Relaxed structures from a DFT study of Hf on Si's site next to Si on N's site in Si3N4 (P63/m)

They can include metastable forms, forms that only their symmetry keeps from distorting, and reference structures, such as a clean host or a free molecule. Many lattices were held, and may come from another functional. Learned potentials proposed many of the starting structures, and made any amorphous part.

A supercell with the defect (1 Hf, 47 N and 36 Si atoms, charge +4, net moment 1 μB), relaxed in r2SCAN:
84
Lattice="3.8027 -6.5865 -5.8122 3.8027 6.5865 -5.8122 7.6055 0 5.8122" pbc="T T T"
Hf 7.131 0.01 -10.894
N 6.293 -1.873 -9.508
N 6.658 2.048 -9.491
N 9.984 -0.209 -9.434
N 8.646 -2.154 -7.965
Si 5.371 -1.511 -7.983
Si 10.063 -1.152 -7.961
N 8.981 1.954 -7.977
Si 7.414 2.664 -7.979
N 6.224 -1.978 -6.55
Si 7.817 -2.665 -6.522
N 10.068 -0.201 -6.515
Si 5.203 1.155 -6.531
Si 9.813 1.516 -6.523
N 6.571 2.203 -6.544
N 5.074 -4.764 -5.08
Si 3.595 -3.792 -5.084
N 11.342 -2.268 -5.07
N 8.632 -2.179 -5.077
N 3.808 -2.132 -5.1
Si 5.426 -1.483 -5.09
Si 10.018 -1.144 -5.072
N 5.222 0.224 -5.087
N 8.973 1.952 -5.083
Si 7.402 2.656 -5.085
N 7.618 4.369 -5.084
N 4.761 4.588 -5.084
Si 6.319 5.454 -5.086
Si 6.026 -5.066 -3.6
N 7.593 -4.388 -3.641
Si 7.814 -2.671 -3.628
N 6.223 -1.988 -3.644
N 10.051 -0.2 -3.627
Si 5.203 1.145 -3.63
Si 12.737 1.146 -3.627
Si 9.809 1.52 -3.641
N 3.829 2.221 -3.648
N 6.574 2.197 -3.633
N 11.403 2.203 -3.644
Si 4.096 3.902 -3.588
N 10.041 4.629 -3.619
Si 11.206 -3.941 -2.187
N 3.787 -2.206 -2.219
N 8.639 -2.195 -2.178
N 11.396 -2.219 -2.18
Si 5.39 -1.533 -2.192
Si 10.016 -1.151 -2.179
Si 2.431 -1.14 -2.209
N 5.161 0.187 -2.196
N 12.804 0.203 -2.169
N 8.997 2.004 -2.186
Si 7.39 2.659 -2.184
Si 9.188 5.074 -2.178
N 7.622 4.372 -2.135
Si 9.849 1.539 -0.777
Si 11.7 3.896 -0.766
Si 8.926 -5.444 -0.728
N 10.467 -4.553 -0.68
N 7.6 -4.383 -0.71
Si 7.811 -2.658 -0.73
N 6.229 -1.97 -0.732
N 2.355 -0.198 -0.737
N 9.96 -0.169 -0.722
Si 5.144 1.113 -0.74
Si 2.23 1.534 -0.74
N 6.577 2.093 -0.746
N 3.798 2.205 -0.719
N 11.428 2.215 -0.722
N 10.104 4.72 -0.652
N 8.655 -2.2 0.719
Si 5.406 -1.533 0.725
Si 10.007 -1.12 0.716
N 5.148 0.182 0.722
N 9.059 2.28 0.72
Si 7.222 2.621 0.726
Si 9.192 4.147 0.728
Si 7.813 -2.66 2.159
N 9.952 -0.16 2.152
Si 5.136 1.12 2.175
Si 9.859 1.547 2.206
N 6.58 2.085 2.203
N 8.642 -2.169 3.606
N 5.173 0.192 3.637
N 9.008 2.012 3.625

A supercell with the defect (1 Hf, 47 N and 36 Si atoms, charge +4, net moment 1 μB), relaxed in HSE06:
84
Lattice="3.8027 -6.5865 -5.8122 3.8027 6.5865 -5.8122 7.6055 0 5.8122" pbc="T T T"
N 6.292 -1.87 -9.51
N 6.66 2.038 -9.493
N 9.992 -0.209 -9.434
N 8.647 -2.153 -7.965
Si 5.369 -1.512 -7.984
Si 10.066 -1.151 -7.961
N 8.982 1.953 -7.976
Si 7.414 2.661 -7.981
N 6.225 -1.978 -6.552
Si 7.819 -2.666 -6.522
N 10.071 -0.2 -6.515
Si 5.2 1.155 -6.531
Si 9.815 1.518 -6.522
N 6.57 2.202 -6.546
N 5.07 -4.776 -5.08
Si 3.595 -3.796 -5.084
N 11.342 -2.271 -5.069
N 8.634 -2.18 -5.076
N 3.809 -2.136 -5.102
Si 5.426 -1.484 -5.091
Si 10.019 -1.144 -5.073
Hf 14.73 0.01 -5.081
N 5.219 0.224 -5.086
N 8.973 1.953 -5.083
Si 7.401 2.655 -5.086
N 7.617 4.367 -5.086
N 4.757 4.6 -5.084
Si 6.322 5.458 -5.087
Si 6.027 -5.068 -3.599
N 7.592 -4.388 -3.64
Si 7.816 -2.671 -3.627
N 6.224 -1.989 -3.646
N 10.054 -0.198 -3.629
Si 5.201 1.145 -3.63
Si 12.733 1.148 -3.625
Si 9.809 1.522 -3.641
N 3.829 2.225 -3.649
N 6.572 2.197 -3.634
N 11.403 2.206 -3.644
Si 4.097 3.906 -3.589
N 10.039 4.629 -3.618
Si 11.205 -3.943 -2.187
N 3.787 -2.21 -2.225
N 8.639 -2.193 -2.176
N 11.396 -2.222 -2.181
Si 5.39 -1.535 -2.193
Si 10.018 -1.15 -2.18
Si 2.435 -1.139 -2.211
N 5.16 0.186 -2.195
N 12.801 0.203 -2.17
N 8.995 2.003 -2.184
Si 7.388 2.659 -2.183
Si 9.188 5.073 -2.177
N 7.623 4.37 -2.132
Si 9.849 1.541 -0.776
Si 11.701 3.901 -0.764
Si 8.924 -5.442 -0.727
N 10.469 -4.562 -0.678
N 7.601 -4.381 -0.706
Si 7.811 -2.656 -0.729
N 6.227 -1.971 -0.734
N 2.367 -0.198 -0.74
N 9.965 -0.168 -0.723
Si 5.141 1.112 -0.739
Si 2.23 1.531 -0.74
N 6.573 2.095 -0.746
N 3.796 2.205 -0.718
N 11.428 2.219 -0.72
N 10.105 4.723 -0.649
N 8.655 -2.197 0.72
Si 5.404 -1.535 0.724
Si 10.011 -1.119 0.715
N 5.148 0.181 0.724
N 9.057 2.281 0.721
Si 7.218 2.622 0.726
Si 9.192 4.144 0.728
Si 7.813 -2.657 2.16
N 9.96 -0.158 2.151
Si 5.133 1.118 2.177
Si 9.86 1.549 2.206
N 6.576 2.086 2.204
N 8.641 -2.165 3.607
N 5.173 0.192 3.642
N 9.007 2.009 3.625

A supercell with the defect (1 Hf, 47 N and 36 Si atoms, charge +4, net moment 1 μB), relaxed in PBEsol:
84
Lattice="3.8027 -6.5865 -5.8122 3.8027 6.5865 -5.8122 7.6055 0 5.8122" pbc="T T T"
Hf 7.157 0.012 -10.897
N 6.311 -1.855 -9.508
N 6.649 2.016 -9.494
N 9.984 -0.193 -9.433
N 8.665 -2.147 -7.961
Si 5.378 -1.529 -7.983
Si 10.079 -1.136 -7.959
N 8.97 1.966 -7.975
Si 7.391 2.66 -7.985
Si 7.836 -2.667 -6.522
N 6.235 -1.992 -6.549
N 10.086 -0.182 -6.513
Si 5.183 1.145 -6.534
Si 9.81 1.536 -6.522
N 6.547 2.207 -6.545
N 5.056 -4.766 -5.08
Si 3.569 -3.795 -5.084
N 11.349 -2.254 -5.067
N 8.653 -2.178 -5.076
N 3.811 -2.133 -5.101
Si 5.433 -1.495 -5.09
Si 10.03 -1.127 -5.07
N 5.211 0.213 -5.086
N 8.96 1.96 -5.083
Si 7.383 2.656 -5.087
N 7.618 4.366 -5.085
N 4.768 4.609 -5.084
Si 6.332 5.473 -5.087
Si 6.016 -5.048 -3.601
N 7.592 -4.386 -3.644
Si 7.832 -2.673 -3.628
N 6.233 -1.999 -3.644
N 10.065 -0.184 -3.624
Si 5.186 1.137 -3.629
Si 12.72 1.104 -3.642
Si 9.805 1.538 -3.64
N 3.824 2.227 -3.65
N 6.552 2.202 -3.633
N 11.407 2.198 -3.646
Si 4.114 3.909 -3.588
N 10.056 4.617 -3.621
Si 11.185 -3.946 -2.182
N 3.785 -2.209 -2.225
N 8.658 -2.197 -2.178
N 11.395 -2.225 -2.176
Si 5.394 -1.55 -2.192
Si 2.441 -1.126 -2.212
Si 10.03 -1.14 -2.177
N 5.147 0.172 -2.196
N 12.79 0.186 -2.165
N 8.986 2.018 -2.187
Si 7.372 2.664 -2.183
Si 9.201 5.06 -2.179
N 7.626 4.372 -2.131
Si 9.836 1.553 -0.774
Si 11.718 3.9 -0.764
Si 8.909 -5.484 -0.712
N 10.459 -4.588 -0.676
N 7.604 -4.384 -0.71
Si 7.83 -2.664 -0.731
N 6.241 -1.98 -0.733
N 2.351 -0.182 -0.74
N 9.959 -0.158 -0.721
Si 5.134 1.101 -0.739
Si 2.221 1.553 -0.74
N 6.566 2.089 -0.745
N 3.799 2.206 -0.718
N 11.42 2.22 -0.719
N 10.125 4.739 -0.651
N 8.681 -2.214 0.717
Si 5.412 -1.551 0.725
Si 10.019 -1.11 0.716
N 5.132 0.165 0.721
N 9.049 2.291 0.72
Si 7.209 2.635 0.728
Si 9.206 4.159 0.728
Si 7.833 -2.67 2.158
N 9.952 -0.147 2.15
Si 5.123 1.107 2.175
Si 9.848 1.563 2.203
N 6.568 2.078 2.203
N 8.66 -2.171 3.602
N 5.161 0.177 3.633
N 9 2.031 3.623

A supercell with the defect (1 Hf, 47 N and 36 Si atoms, charge +4, net moment 1 μB), relaxed in RPBE:
84
Lattice="3.8027 -6.5865 -5.8122 3.8027 6.5865 -5.8122 7.6055 0 5.8122" pbc="T T T"
Hf 7.156 0.007 -10.896
N 6.308 -1.861 -9.508
N 6.645 2.03 -9.493
N 9.981 -0.195 -9.435
N 8.659 -2.144 -7.962
Si 5.377 -1.526 -7.984
Si 10.076 -1.138 -7.961
N 8.968 1.961 -7.976
Si 7.393 2.662 -7.985
N 6.235 -1.986 -6.55
Si 7.833 -2.664 -6.522
N 10.084 -0.185 -6.514
Si 5.188 1.144 -6.538
Si 9.808 1.531 -6.523
N 6.551 2.205 -6.547
N 5.065 -4.752 -5.08
Si 3.571 -3.79 -5.084
N 11.348 -2.256 -5.067
N 8.647 -2.173 -5.076
N 3.81 -2.128 -5.101
Si 5.434 -1.492 -5.091
Si 10.027 -1.128 -5.071
N 5.219 0.216 -5.089
N 8.957 1.95 -5.083
Si 7.385 2.653 -5.087
N 7.621 4.365 -5.086
N 4.776 4.592 -5.084
Si 6.333 5.468 -5.087
Si 12.722 1.109 -3.65
Si 6.019 -5.048 -3.6
N 7.594 -4.385 -3.641
Si 7.829 -2.67 -3.628
N 6.233 -1.994 -3.644
N 10.062 -0.187 -3.625
Si 5.19 1.136 -3.63
Si 9.804 1.533 -3.641
N 3.824 2.222 -3.649
N 6.556 2.198 -3.632
N 11.405 2.199 -3.648
Si 4.112 3.903 -3.588
N 10.056 4.624 -3.619
Si 11.187 -3.945 -2.182
N 3.786 -2.207 -2.223
N 8.653 -2.194 -2.179
N 11.395 -2.223 -2.177
Si 5.395 -1.545 -2.192
Si 2.437 -1.127 -2.211
Si 10.026 -1.141 -2.177
N 5.152 0.175 -2.196
N 12.796 0.188 -2.173
N 8.986 2.012 -2.188
Si 7.375 2.66 -2.183
Si 9.199 5.062 -2.178
N 7.625 4.37 -2.133
Si 9.836 1.549 -0.775
Si 11.717 3.893 -0.765
Si 8.909 -5.48 -0.704
N 10.455 -4.574 -0.678
N 7.601 -4.384 -0.708
Si 7.827 -2.662 -0.731
N 6.242 -1.974 -0.733
N 2.347 -0.184 -0.738
N 9.95 -0.16 -0.721
Si 5.138 1.102 -0.737
Si 2.224 1.553 -0.739
N 6.574 2.081 -0.744
N 3.802 2.207 -0.718
N 11.421 2.214 -0.722
N 10.122 4.732 -0.653
N 8.674 -2.21 0.718
Si 5.414 -1.546 0.726
Si 10.013 -1.11 0.716
N 5.136 0.168 0.724
N 9.049 2.284 0.72
Si 7.212 2.63 0.728
Si 9.204 4.153 0.727
Si 7.83 -2.667 2.158
N 9.942 -0.149 2.152
Si 5.127 1.108 2.179
Si 9.848 1.559 2.206
N 6.575 2.071 2.204
N 8.656 -2.17 3.604
N 5.165 0.179 3.64
N 9 2.028 3.626
